Relaxed structures from a DFT study of an adlayer of CHC on Ni-terminated δ-Ni2Si(100) (axes b < a < c)

They can include metastable forms and reference structures, such as a clean host or a free molecule. Learned potentials proposed many of the starting structures, and made any amorphous part.

A slab (C2HNi48Si24), relaxed in rev-vdW-DF2 with the first 32 atoms held:
75
Lattice="10.2355 0 0 -0.551 10.2207 0 0 0 25" pbc="T T F"
Ni 0.311 1.679 6
Ni 7.85 4.234 6
Ni 5.154 6.789 6
Ni 2.457 9.344 6
Ni 4.737 0.949 6.646
Ni 2.041 3.504 6.646
Ni 9.58 6.059 6.646
Ni 6.883 8.614 6.646
Si 9.008 0.055 6.872
Si 6.311 2.61 6.872
Si 3.615 5.165 6.872
Si 0.918 7.72 6.872
Si 2.542 1.332 7.232
Si -0.155 3.887 7.232
Si 7.384 6.443 7.232
Si 4.687 8.998 7.232
Ni 8.507 2.226 7.459
Ni 5.81 4.782 7.459
Ni 3.114 7.337 7.459
Ni 0.417 9.892 7.459
Ni 6.777 0.401 8.104
Ni 4.081 2.956 8.104
Ni 1.384 5.511 8.104
Ni 8.923 8.067 8.104
Ni 0.762 2.154 8.508
Ni 8.3 4.709 8.508
Ni 5.604 7.264 8.508
Ni 2.907 9.819 8.508
Ni 9.268 0.329 9.154
Ni 6.571 2.884 9.154
Ni 3.874 5.439 9.154
Ni 1.178 7.994 9.154
Si 9.831 6.327 9.267
Si 4.997 1.221 9.352
Si 2.308 3.771 9.355
Si 7.136 8.894 9.36
Si 8.729 2.462 9.792
Si 6.033 5.016 9.794
Si 3.344 7.574 9.774
Si 0.644 10.134 9.775
Ni 2.775 1.577 9.939
Ni 0.083 4.132 9.898
Ni 7.613 6.69 9.907
Ni 4.922 9.241 9.946
Ni 7.196 0.839 10.541
Ni 4.494 3.397 10.542
Ni 9.316 8.528 10.549
Ni 1.823 5.923 10.571
Ni 0.355 1.72 11.033
Ni 5.198 6.836 11.036
Ni 7.87 4.258 11.085
Ni 2.5 9.389 11.055
Ni 9.559 6.025 11.454
Ni 4.726 0.934 11.584
Ni 2 3.499 11.601
Ni 6.895 8.565 11.609
Si 0.895 7.698 11.97
Ni 8.484 2.163 12.232
Si -0.188 3.834 12.193
Ni 5.747 4.759 12.235
Si 7.351 6.401 12.22
Ni 3.111 7.306 12.206
Ni 0.385 9.885 12.215
Si 2.532 1.323 12.268
Si 6.249 2.546 12.295
Si 3.5 5.08 12.297
Si 4.687 8.986 12.274
Si 8.383 10.16 12.293
Ni 6.741 0.362 12.914
Ni 4.042 2.916 12.913
Ni 1.219 5.52 12.996
Ni 8.983 7.892 12.962
C -0.306 6.807 14.088
C 0.365 5.898 14.697
H 0.509 5.402 15.65

A slab (C2HNi48Si24), relaxed in rev-vdW-DF2 with the first 32 atoms held:
75
Lattice="10.2355 0 0 -0.551 10.2207 0 0 0 25" pbc="T T F"
Ni 0.311 1.679 6
Ni 7.85 4.234 6
Ni 5.154 6.789 6
Ni 2.457 9.344 6
Ni 4.737 0.949 6.646
Ni 2.041 3.504 6.646
Ni 9.58 6.059 6.646
Ni 6.883 8.614 6.646
Si 9.008 0.055 6.872
Si 6.311 2.61 6.872
Si 3.615 5.165 6.872
Si 0.918 7.72 6.872
Si 2.542 1.332 7.232
Si -0.155 3.887 7.232
Si 7.384 6.443 7.232
Si 4.687 8.998 7.232
Ni 8.507 2.226 7.459
Ni 5.81 4.782 7.459
Ni 3.114 7.337 7.459
Ni 0.417 9.892 7.459
Ni 6.777 0.401 8.104
Ni 4.081 2.956 8.104
Ni 1.384 5.511 8.104
Ni 8.923 8.067 8.104
Ni 0.762 2.154 8.508
Ni 8.3 4.709 8.508
Ni 5.604 7.264 8.508
Ni 2.907 9.819 8.508
Ni 9.268 0.329 9.154
Ni 6.571 2.884 9.154
Ni 3.874 5.439 9.154
Ni 1.178 7.994 9.154
Si 4.997 1.227 9.321
Si 7.149 8.877 9.332
Si 2.304 3.784 9.39
Si 9.832 6.341 9.385
Si 8.741 2.482 9.787
Si 6.03 5.026 9.774
Si 3.35 7.559 9.77
Si 0.659 10.13 9.793
Ni 2.774 1.574 9.927
Ni 0.087 4.15 9.944
Ni 4.927 9.25 9.908
Ni 7.607 6.684 10.012
Ni 7.205 0.852 10.524
Ni 4.487 3.385 10.524
Ni 9.352 8.513 10.525
Ni 1.806 5.99 10.574
Ni 0.356 1.732 11.031
Ni 7.859 4.291 11.049
Ni 5.227 6.886 10.985
Ni 2.513 9.254 11.096
Ni 4.712 0.9 11.532
Ni 2.004 3.462 11.629
Ni 9.533 6.058 11.633
Ni 6.918 8.667 11.566
Si 2.537 1.262 12.247
Ni 8.487 2.215 12.209
Si 6.255 2.522 12.172
Ni 5.68 4.701 12.17
Si 0.938 7.667 12.244
Si 4.708 9.022 12.248
Ni 0.402 9.878 12.196
Si 8.964 0.033 12.325
Si -0.21 3.899 12.266
Si 7.417 6.551 12.418
Ni 3.224 7.219 12.371
Si 3.41 4.918 12.647
Ni 6.745 0.401 12.906
Ni 4.06 2.796 12.922
C 4.833 6.34 12.879
Ni 8.995 8.115 12.901
Ni 1.291 5.496 12.955
C 6.023 6.127 13.606
H 6.075 5.828 14.658

A slab (C2HNi48Si24), relaxed in rev-vdW-DF2 with the first 32 atoms held:
75
Lattice="10.2355 0 0 -0.551 10.2207 0 0 0 25" pbc="T T F"
Ni 0.311 1.679 6
Ni 7.85 4.234 6
Ni 5.154 6.789 6
Ni 2.457 9.344 6
Ni 4.737 0.949 6.646
Ni 2.041 3.504 6.646
Ni 9.58 6.059 6.646
Ni 6.883 8.614 6.646
Si 9.008 0.055 6.872
Si 6.311 2.61 6.872
Si 3.615 5.165 6.872
Si 0.918 7.72 6.872
Si 2.542 1.332 7.232
Si -0.155 3.887 7.232
Si 7.384 6.443 7.232
Si 4.687 8.998 7.232
Ni 8.507 2.226 7.459
Ni 5.81 4.782 7.459
Ni 3.114 7.337 7.459
Ni 0.417 9.892 7.459
Ni 6.777 0.401 8.104
Ni 4.081 2.956 8.104
Ni 1.384 5.511 8.104
Ni 8.923 8.067 8.104
Ni 0.762 2.154 8.508
Ni 8.3 4.709 8.508
Ni 5.604 7.264 8.508
Ni 2.907 9.819 8.508
Ni 9.268 0.329 9.154
Ni 6.571 2.884 9.154
Ni 3.874 5.439 9.154
Ni 1.178 7.994 9.154
Si 9.827 6.337 9.318
Si 7.136 8.894 9.345
Si 4.999 1.208 9.357
Si 2.296 3.77 9.367
Si 8.742 2.46 9.784
Si 6.065 5.028 9.751
Si 3.35 7.595 9.751
Si 0.645 10.147 9.797
Ni 2.773 1.59 9.948
Ni 0.101 4.151 9.914
Ni 7.618 6.701 9.94
Ni 4.916 9.242 9.954
Ni 7.196 0.844 10.544
Ni 4.559 3.339 10.544
Ni 9.33 8.534 10.532
Ni 1.808 5.996 10.565
Ni 7.953 4.282 10.985
Ni 0.373 1.791 11.071
Ni 5.191 6.854 11.056
Ni 2.468 9.278 11.094
Ni 4.673 0.892 11.599
Ni 9.549 6.082 11.552
Ni 6.864 8.609 11.576
Ni 2.019 3.59 11.675
Si 3.742 5.2 11.713
Ni 5.895 4.706 12.148
Si 2.507 1.28 12.245
Ni 8.445 2.212 12.227
Si 9.985 3.91 12.23
Si 0.825 7.717 12.206
Ni 0.343 9.91 12.219
Si 8.909 0.003 12.29
Si 6.192 2.471 12.293
Si 7.369 6.46 12.28
Si 4.649 8.938 12.284
Ni 3.051 7.236 12.445
Ni 6.714 0.33 12.923
Ni 3.962 2.926 12.943
Ni 8.879 8.055 12.918
Ni 1.184 5.549 13.012
C 2.843 4.363 13.411
C 3.001 5.69 13.761
H 3.525 6.041 14.661

A slab (C2HNi48Si24), relaxed in rev-vdW-DF2 with the first 32 atoms held:
75
Lattice="10.2355 0 0 -0.551 10.2207 0 0 0 25" pbc="T T F"
Ni 0.311 1.679 6
Ni 7.85 4.234 6
Ni 5.154 6.789 6
Ni 2.457 9.344 6
Ni 4.737 0.949 6.646
Ni 2.041 3.504 6.646
Ni 9.58 6.059 6.646
Ni 6.883 8.614 6.646
Si 9.008 0.055 6.872
Si 6.311 2.61 6.872
Si 3.615 5.165 6.872
Si 0.918 7.72 6.872
Si 2.542 1.332 7.232
Si -0.155 3.887 7.232
Si 7.384 6.443 7.232
Si 4.687 8.998 7.232
Ni 8.507 2.226 7.459
Ni 5.81 4.782 7.459
Ni 3.114 7.337 7.459
Ni 0.417 9.892 7.459
Ni 6.777 0.401 8.104
Ni 4.081 2.956 8.104
Ni 1.384 5.511 8.104
Ni 8.923 8.067 8.104
Ni 0.762 2.154 8.508
Ni 8.3 4.709 8.508
Ni 5.604 7.264 8.508
Ni 2.907 9.819 8.508
Ni 9.268 0.329 9.154
Ni 6.571 2.884 9.154
Ni 3.874 5.439 9.154
Ni 1.178 7.994 9.154
Si 4.991 1.203 9.226
Si 9.84 6.334 9.344
Si 2.298 3.789 9.37
Si 7.134 8.887 9.396
Si 8.743 2.473 9.77
Si 6.029 5.029 9.793
Si 3.34 7.562 9.789
Si 0.64 10.125 9.79
Ni 2.777 1.587 9.881
Ni 0.081 4.136 9.934
Ni 7.619 6.69 9.928
Ni 4.909 9.238 9.972
Ni 7.241 0.824 10.542
Ni 1.794 5.939 10.542
Ni 9.318 8.514 10.54
Ni 4.474 3.418 10.567
Ni 0.361 1.729 11.023
Ni 7.888 4.292 11.042
Ni 5.208 6.824 11.05
Ni 2.482 9.353 11.065
Ni 4.743 0.949 11.416
Ni 2.056 3.447 11.617
Ni 9.568 6.051 11.573
Ni 6.781 8.605 11.651
Si 6.329 2.626 11.97
Si 2.512 1.262 12.171
Ni 8.533 2.206 12.213
Ni 3.099 7.238 12.205
Ni 0.357 9.863 12.215
Si -0.154 3.887 12.256
Ni 5.767 4.769 12.262
Si 7.369 6.431 12.259
Si 0.871 7.659 12.278
Si 8.355 10.186 12.253
Si 3.539 5.003 12.397
Si 4.562 9.005 12.368
Ni 6.712 0.507 12.916
Ni 1.342 5.474 12.915
Ni 8.887 8.023 12.899
Ni 4.138 2.697 12.991
C 4.839 1.147 13.693
C 4.61 10.097 14.036
H 4.687 9.656 15.035

A slab (C2HNi48Si24), relaxed in rev-vdW-DF2 with the first 32 atoms held:
75
Lattice="10.2355 0 0 -0.551 10.2207 0 0 0 25" pbc="T T F"
Ni 0.311 1.679 6
Ni 7.85 4.234 6
Ni 5.154 6.789 6
Ni 2.457 9.344 6
Ni 4.737 0.949 6.646
Ni 2.041 3.504 6.646
Ni 9.58 6.059 6.646
Ni 6.883 8.614 6.646
Si 9.008 0.055 6.872
Si 6.311 2.61 6.872
Si 3.615 5.165 6.872
Si 0.918 7.72 6.872
Si 2.542 1.332 7.232
Si -0.155 3.887 7.232
Si 7.384 6.443 7.232
Si 4.687 8.998 7.232
Ni 8.507 2.226 7.459
Ni 5.81 4.782 7.459
Ni 3.114 7.337 7.459
Ni 0.417 9.892 7.459
Ni 6.777 0.401 8.104
Ni 4.081 2.956 8.104
Ni 1.384 5.511 8.104
Ni 8.923 8.067 8.104
Ni 0.762 2.154 8.508
Ni 8.3 4.709 8.508
Ni 5.604 7.264 8.508
Ni 2.907 9.819 8.508
Ni 9.268 0.329 9.154
Ni 6.571 2.884 9.154
Ni 3.874 5.439 9.154
Ni 1.178 7.994 9.154
Si 2.287 3.753 9.234
Si 9.828 6.342 9.344
Si 5.003 1.206 9.4
Si 7.135 8.897 9.368
Si 3.368 7.615 9.704
Si 8.731 2.469 9.791
Si 6.06 5.028 9.775
Si 0.658 10.123 9.813
Ni 2.769 1.563 9.941
Ni 0.087 4.154 9.892
Ni 7.624 6.702 9.945
Ni 4.919 9.256 9.992
Ni 7.191 0.849 10.548
Ni 4.555 3.32 10.536
Ni 9.33 8.522 10.54
Ni 1.808 6.066 10.573
Ni 7.933 4.308 11.016
Ni 5.145 6.861 11.047
Ni 0.32 1.719 11.071
Ni 2.508 9.197 11.151
Ni 1.992 3.515 11.435
Ni 9.621 6.041 11.598
Ni 6.862 8.594 11.602
Ni 4.619 0.952 11.674
Si 3.648 5.156 11.663
Ni 8.417 2.224 12.226
Si -0.194 3.857 12.22
Ni 5.842 4.756 12.181
Ni 0.388 9.873 12.222
Si 8.933 0.006 12.287
Si 2.469 1.371 12.282
Si 6.154 2.52 12.329
Si 7.398 6.443 12.279
Si 0.898 7.654 12.256
Si 4.646 8.951 12.328
Ni 3.136 7.171 12.651
Ni 6.717 0.357 12.904
Ni 8.916 8.043 12.904
Ni 3.882 3.219 12.976
Ni 1.408 5.389 12.968
C 3.2 4.681 13.875
C 2.856 5.913 14.249
H 2.791 6.409 15.219

A slab (C4H2Ni48Si24), relaxed in rev-vdW-DF2 with the first 32 atoms held:
78
Lattice="10.2355 0 0 -0.551 10.2207 0 0 0 25" pbc="T T F"
Ni 0.311 1.679 6
Ni 7.85 4.234 6
Ni 5.154 6.789 6
Ni 2.457 9.344 6
Ni 4.737 0.949 6.646
Ni 2.041 3.504 6.646
Ni 9.58 6.059 6.646
Ni 6.883 8.614 6.646
Si 9.008 0.055 6.872
Si 6.311 2.61 6.872
Si 3.615 5.165 6.872
Si 0.918 7.72 6.872
Si 2.542 1.332 7.232
Si -0.155 3.887 7.232
Si 7.384 6.443 7.232
Si 4.687 8.998 7.232
Ni 8.507 2.226 7.459
Ni 5.81 4.782 7.459
Ni 3.114 7.337 7.459
Ni 0.417 9.892 7.459
Ni 6.777 0.401 8.104
Ni 4.081 2.956 8.104
Ni 1.384 5.511 8.104
Ni 8.923 8.067 8.104
Ni 0.762 2.154 8.508
Ni 8.3 4.709 8.508
Ni 5.604 7.264 8.508
Ni 2.907 9.819 8.508
Ni 9.268 0.329 9.154
Ni 6.571 2.884 9.154
Ni 3.874 5.439 9.154
Ni 1.178 7.994 9.154
Si 4.992 1.212 9.276
Si 9.829 6.327 9.276
Si 2.301 3.779 9.355
Si 7.142 8.888 9.367
Si 8.734 2.466 9.777
Si 6.035 5.021 9.777
Si 3.341 7.574 9.777
Si 0.644 10.132 9.777
Ni 2.774 1.583 9.909
Ni 0.084 4.133 9.909
Ni 7.61 6.692 9.925
Ni 4.925 9.237 9.925
Ni 7.216 0.821 10.551
Ni 4.47 3.415 10.573
Ni 1.821 5.925 10.573
Ni 9.318 8.527 10.551
Ni 0.357 1.727 11.025
Ni 5.199 6.837 11.031
Ni 7.886 4.275 11.092
Ni 2.496 9.382 11.092
Ni 4.716 0.939 11.466
Ni 9.571 6.038 11.466
Ni 2.03 3.493 11.618
Ni 6.874 8.605 11.632
Si 6.294 2.588 11.998
Si 0.897 7.702 11.999
Si 2.493 1.319 12.205
Ni 8.504 2.17 12.232
Si -0.166 3.838 12.204
Ni 5.759 4.776 12.227
Si 7.352 6.43 12.238
Ni 3.111 7.286 12.227
Si 4.677 8.965 12.238
Ni 0.361 9.886 12.232
Si 3.512 5.057 12.289
Si 8.357 10.17 12.286
Ni 6.614 0.448 12.974
Ni 4.092 2.809 13.003
Ni 1.236 5.515 13.003
Ni 8.979 7.906 12.974
C 5.464 1.339 14.083
C -0.307 6.805 14.083
C 4.518 1.956 14.693
C 0.36 5.893 14.693
H 4.018 2.059 15.649
H 0.49 5.398 15.648

A slab (C4H2Ni48Si24), relaxed in rev-vdW-DF2 with the first 32 atoms held:
78
Lattice="10.2355 0 0 -0.551 10.2207 0 0 0 25" pbc="T T F"
Ni 0.311 1.679 6
Ni 7.85 4.234 6
Ni 5.154 6.789 6
Ni 2.457 9.344 6
Ni 4.737 0.949 6.646
Ni 2.041 3.504 6.646
Ni 9.58 6.059 6.646
Ni 6.883 8.614 6.646
Si 9.008 0.055 6.872
Si 6.311 2.61 6.872
Si 3.615 5.165 6.872
Si 0.918 7.72 6.872
Si 2.542 1.332 7.232
Si -0.155 3.887 7.232
Si 7.384 6.443 7.232
Si 4.687 8.998 7.232
Ni 8.507 2.226 7.459
Ni 5.81 4.782 7.459
Ni 3.114 7.337 7.459
Ni 0.417 9.892 7.459
Ni 6.777 0.401 8.104
Ni 4.081 2.956 8.104
Ni 1.384 5.511 8.104
Ni 8.923 8.067 8.104
Ni 0.762 2.154 8.508
Ni 8.3 4.709 8.508
Ni 5.604 7.264 8.508
Ni 2.907 9.819 8.508
Ni 9.268 0.329 9.154
Ni 6.571 2.884 9.154
Ni 3.874 5.439 9.154
Ni 1.178 7.994 9.154
Si 4.993 1.22 9.251
Si 7.154 8.871 9.345
Si 2.298 3.796 9.386
Si 9.827 6.341 9.399
Si 8.745 2.479 9.775
Si 6.028 5.028 9.763
Si 3.343 7.558 9.776
Si 0.655 10.125 9.798
Ni 2.767 1.584 9.887
Ni 4.927 9.243 9.887
Ni 0.088 4.148 9.951
Ni 7.599 6.684 10.036
Ni 7.222 0.828 10.536
Ni 9.346 8.513 10.532
Ni 4.451 3.379 10.556
Ni 1.791 5.996 10.574
Ni 0.361 1.739 11.03
Ni 7.881 4.29 11.045
Ni 5.211 6.882 10.989
Ni 2.498 9.242 11.138
Ni 4.691 0.9 11.425
Ni 2.04 3.46 11.635
Ni 6.887 8.687 11.591
Ni 9.537 6.063 11.653
Si 6.288 2.542 11.942
Ni 5.707 4.697 12.135
Si 2.504 1.257 12.174
Ni 8.502 2.214 12.213
Si 4.689 8.994 12.208
Ni 0.375 9.878 12.22
Si 8.926 0.027 12.309
Si -0.192 3.898 12.269
Si 0.933 7.663 12.274
Si 7.408 6.566 12.433
Ni 3.221 7.19 12.392
Si 3.433 4.851 12.725
C 4.814 6.273 12.893
Ni 8.983 8.119 12.917
Ni 6.612 0.468 12.969
Ni 4.104 2.685 13.029
Ni 1.312 5.483 12.955
C 6.021 6.081 13.606
C 5.498 1.333 14.136
H 6.086 5.746 14.647
C 4.562 1.941 14.766
H 4.078 2.073 15.726

A slab (C4H2Ni48Si24), relaxed in rev-vdW-DF2 with the first 32 atoms held:
78
Lattice="10.2355 0 0 -0.551 10.2207 0 0 0 25" pbc="T T F"
Ni 0.311 1.679 6
Ni 7.85 4.234 6
Ni 5.154 6.789 6
Ni 2.457 9.344 6
Ni 4.737 0.949 6.646
Ni 2.041 3.504 6.646
Ni 9.58 6.059 6.646
Ni 6.883 8.614 6.646
Si 9.008 0.055 6.872
Si 6.311 2.61 6.872
Si 3.615 5.165 6.872
Si 0.918 7.72 6.872
Si 2.542 1.332 7.232
Si -0.155 3.887 7.232
Si 7.384 6.443 7.232
Si 4.687 8.998 7.232
Ni 8.507 2.226 7.459
Ni 5.81 4.782 7.459
Ni 3.114 7.337 7.459
Ni 0.417 9.892 7.459
Ni 6.777 0.401 8.104
Ni 4.081 2.956 8.104
Ni 1.384 5.511 8.104
Ni 8.923 8.067 8.104
Ni 0.762 2.154 8.508
Ni 8.3 4.709 8.508
Ni 5.604 7.264 8.508
Ni 2.907 9.819 8.508
Ni 9.268 0.329 9.154
Ni 6.571 2.884 9.154
Ni 3.874 5.439 9.154
Ni 1.178 7.994 9.154
Si 2.292 3.77 9.274
Si 7.135 8.88 9.274
Si 4.998 1.222 9.361
Si 9.84 6.332 9.361
Si 8.734 2.466 9.78
Si 6.038 5.018 9.775
Si 3.341 7.576 9.78
Si 0.645 10.128 9.775
Ni 2.781 1.574 9.916
Ni 0.074 4.135 9.918
Ni 7.624 6.684 9.916
Ni 4.917 9.246 9.918
Ni 7.171 0.861 10.551
Ni 4.518 3.369 10.572
Ni 1.778 5.971 10.551
Ni 9.361 8.48 10.572
Ni 7.898 4.28 11.028
Ni 2.505 9.39 11.028
Ni 0.348 1.717 11.094
Ni 5.19 6.827 11.094
Ni 2.033 3.482 11.464
Ni 6.875 8.592 11.464
Ni 4.739 0.928 11.625
Ni 9.581 6.038 11.625
Si 8.986 0.037 11.999
Si 3.593 5.147 11.999
Si 2.538 1.28 12.211
Ni 8.453 2.222 12.234
Si -0.184 3.866 12.231
Ni 5.806 4.726 12.225
Si 7.38 6.39 12.211
Ni 3.06 7.332 12.234
Si 4.658 8.976 12.231
Ni 0.413 9.836 12.226
Si 6.211 2.5 12.29
Si 0.817 7.61 12.29
Ni 6.831 0.24 12.972
Ni 3.931 2.961 13.003
Ni 1.437 5.35 12.972
Ni 8.773 8.072 13.003
C 2.381 4.249 14.086
C 7.223 9.359 14.086
C 3.05 3.333 14.69
C 7.891 8.443 14.69
H 3.177 2.83 15.642
H 8.017 7.939 15.641

A slab (C4H2Ni48Si24), relaxed in rev-vdW-DF2 with the first 32 atoms held:
78
Lattice="10.2355 0 0 -0.551 10.2207 0 0 0 25" pbc="T T F"
Ni 0.311 1.679 6
Ni 7.85 4.234 6
Ni 5.154 6.789 6
Ni 2.457 9.344 6
Ni 4.737 0.949 6.646
Ni 2.041 3.504 6.646
Ni 9.58 6.059 6.646
Ni 6.883 8.614 6.646
Si 9.008 0.055 6.872
Si 6.311 2.61 6.872
Si 3.615 5.165 6.872
Si 0.918 7.72 6.872
Si 2.542 1.332 7.232
Si -0.155 3.887 7.232
Si 7.384 6.443 7.232
Si 4.687 8.998 7.232
Ni 8.507 2.226 7.459
Ni 5.81 4.782 7.459
Ni 3.114 7.337 7.459
Ni 0.417 9.892 7.459
Ni 6.777 0.401 8.104
Ni 4.081 2.956 8.104
Ni 1.384 5.511 8.104
Ni 8.923 8.067 8.104
Ni 0.762 2.154 8.508
Ni 8.3 4.709 8.508
Ni 5.604 7.264 8.508
Ni 2.907 9.819 8.508
Ni 9.268 0.329 9.154
Ni 6.571 2.884 9.154
Ni 3.874 5.439 9.154
Ni 1.178 7.994 9.154
Si 9.836 6.332 9.33
Si 7.13 8.885 9.257
Si 4.99 1.214 9.355
Si 2.296 3.768 9.377
Si 8.741 2.469 9.769
Si 6.062 5.025 9.757
Si 3.35 7.591 9.753
Si 0.65 10.148 9.783
Ni 0.101 4.152 9.931
Ni 7.625 6.699 9.911
Ni 4.914 9.246 9.921
Ni 2.77 1.586 9.961
Ni 4.552 3.338 10.543
Ni 9.348 8.519 10.544
Ni 7.16 0.867 10.573
Ni 1.815 5.992 10.568
Ni 7.964 4.303 10.973
Ni 0.369 1.794 11.085
Ni 5.199 6.845 11.1
Ni 2.461 9.28 11.087
Ni 6.862 8.621 11.445
Ni 4.697 0.879 11.612
Ni 9.536 6.121 11.581
Ni 2.027 3.589 11.688
Si 3.747 5.191 11.74
Si 8.964 0.069 11.977
Ni 8.44 2.251 12.216
Si 9.99 3.937 12.247
Ni 5.903 4.669 12.165
Si 7.357 6.44 12.23
Si 0.8 7.715 12.225
Si 4.612 8.93 12.216
Ni 0.366 9.908 12.227
Si 2.523 1.279 12.258
Si 6.187 2.427 12.322
Ni 3.035 7.235 12.451
Ni 6.77 0.215 13.009
Ni 3.974 2.918 12.952
Ni 1.192 5.554 13.021
Ni 8.739 8.146 12.97
C 2.859 4.354 13.431
C 3.001 5.685 13.773
C 7.593 8.993 14.115
H 3.533 6.045 14.665
C 6.639 9.598 14.718
H 6.121 9.716 15.662

A slab (C6H3Ni48Si24), relaxed in rev-vdW-DF2 with the first 32 atoms held:
81
Lattice="10.2355 0 0 -0.551 10.2207 0 0 0 25" pbc="T T F"
Ni 0.311 1.679 6
Ni 7.85 4.234 6
Ni 5.154 6.789 6
Ni 2.457 9.344 6
Ni 4.737 0.949 6.646
Ni 2.041 3.504 6.646
Ni 9.58 6.059 6.646
Ni 6.883 8.614 6.646
Si 9.008 0.055 6.872
Si 6.311 2.61 6.872
Si 3.615 5.165 6.872
Si 0.918 7.72 6.872
Si 2.542 1.332 7.232
Si -0.155 3.887 7.232
Si 7.384 6.443 7.232
Si 4.687 8.998 7.232
Ni 8.507 2.226 7.459
Ni 5.81 4.782 7.459
Ni 3.114 7.337 7.459
Ni 0.417 9.892 7.459
Ni 6.777 0.401 8.104
Ni 4.081 2.956 8.104
Ni 1.384 5.511 8.104
Ni 8.923 8.067 8.104
Ni 0.762 2.154 8.508
Ni 8.3 4.709 8.508
Ni 5.604 7.264 8.508
Ni 2.907 9.819 8.508
Ni 9.268 0.329 9.154
Ni 6.571 2.884 9.154
Ni 3.874 5.439 9.154
Ni 1.178 7.994 9.154
Si 4.994 1.22 9.267
Si 9.822 6.339 9.342
Si 7.15 8.875 9.348
Si 2.306 3.789 9.383
Si 8.742 2.475 9.781
Si 6.024 5.023 9.77
Si 3.338 7.555 9.775
Si 0.651 10.132 9.785
Ni 2.766 1.58 9.895
Ni 0.09 4.146 9.922
Ni 4.928 9.244 9.892
Ni 7.595 6.685 10.011
Ni 7.218 0.829 10.539
Ni 4.455 3.357 10.543
Ni 9.34 8.529 10.55
Ni 1.795 5.953 10.605
Ni 0.382 1.752 11.032
Ni 5.207 6.881 10.976
Ni 7.861 4.28 11.075
Ni 2.522 9.303 11.108
Ni 4.707 0.921 11.451
Ni 2.049 3.521 11.648
Ni 9.523 6.041 11.553
Ni 6.917 8.679 11.604
Si 6.297 2.554 11.974
Si 0.951 7.697 12.018
Ni 5.653 4.697 12.132
Si 2.506 1.298 12.181
Ni 8.511 2.183 12.221
Si -0.192 3.863 12.207
Si 4.714 8.998 12.21
Ni 0.391 9.891 12.224
Ni 3.21 7.234 12.341
Si 8.395 10.21 12.312
Si 7.358 6.562 12.397
Si 3.357 4.901 12.84
C 4.765 6.262 12.903
Ni 6.629 0.466 12.981
Ni 4.092 2.733 13.034
Ni 9.06 7.988 12.984
Ni 1.188 5.54 13.066
C 5.995 6.088 13.591
C 5.507 1.351 14.122
C -0.35 6.851 14.151
H 6.083 5.732 14.625
C 4.578 1.97 14.754
C 0.296 5.929 14.764
H 4.111 2.102 15.722
H 0.42 5.432 15.718

A slab (C6H3Ni48Si24), relaxed in rev-vdW-DF2 with the first 32 atoms held:
81
Lattice="10.2355 0 0 -0.551 10.2207 0 0 0 25" pbc="T T F"
Ni 0.311 1.679 6
Ni 7.85 4.234 6
Ni 5.154 6.789 6
Ni 2.457 9.344 6
Ni 4.737 0.949 6.646
Ni 2.041 3.504 6.646
Ni 9.58 6.059 6.646
Ni 6.883 8.614 6.646
Si 9.008 0.055 6.872
Si 6.311 2.61 6.872
Si 3.615 5.165 6.872
Si 0.918 7.72 6.872
Si 2.542 1.332 7.232
Si -0.155 3.887 7.232
Si 7.384 6.443 7.232
Si 4.687 8.998 7.232
Ni 8.507 2.226 7.459
Ni 5.81 4.782 7.459
Ni 3.114 7.337 7.459
Ni 0.417 9.892 7.459
Ni 6.777 0.401 8.104
Ni 4.081 2.956 8.104
Ni 1.384 5.511 8.104
Ni 8.923 8.067 8.104
Ni 0.762 2.154 8.508
Ni 8.3 4.709 8.508
Ni 5.604 7.264 8.508
Ni 2.907 9.819 8.508
Ni 9.268 0.329 9.154
Ni 6.571 2.884 9.154
Ni 3.874 5.439 9.154
Ni 1.178 7.994 9.154
Si 5.004 1.212 9.344
Si 2.295 3.776 9.266
Si 7.126 8.892 9.346
Si 9.843 6.344 9.389
Si 8.739 2.466 9.782
Si 6.046 5.033 9.78
Si 3.328 7.58 9.768
Si 0.644 10.115 9.77
Ni 2.781 1.583 9.889
Ni 0.067 4.136 9.903
Ni 7.627 6.7 9.932
Ni 4.901 9.245 10.004
Ni 4.523 3.386 10.539
Ni 1.757 5.915 10.542
Ni 7.193 0.863 10.57
Ni 9.343 8.511 10.582
Ni 7.918 4.308 11.034
Ni 2.51 9.441 10.977
Ni 0.379 1.635 11.112
Ni 5.171 6.839 11.07
Ni 2.01 3.478 11.45
Ni 4.763 1.028 11.6
Ni 6.816 8.615 11.564
Ni 9.576 6.086 11.659
Si 9.046 0.029 12.002
Si 3.601 5.11 11.966
Ni 2.963 7.253 12.129
Si 2.562 1.338 12.211
Ni 8.485 2.225 12.215
Si -0.191 3.861 12.19
Ni 5.815 4.748 12.222
Si 7.343 6.438 12.232
Si 6.249 2.554 12.311
Si 4.659 9.132 12.37
Ni 0.518 9.783 12.358
Si 0.675 7.455 12.825
C 2.089 8.824 12.895
Ni 6.889 0.362 13.024
Ni 3.934 3.025 12.981
Ni 1.401 5.291 13.034
Ni 8.728 8.139 13.032
C 3.317 8.653 13.584
C 2.818 3.913 14.127
C 7.599 9.037 14.161
H 3.409 8.306 14.62
C 6.682 9.727 14.736
C 1.892 4.539 14.757
H 1.427 4.686 15.724
H 6.192 9.906 15.687
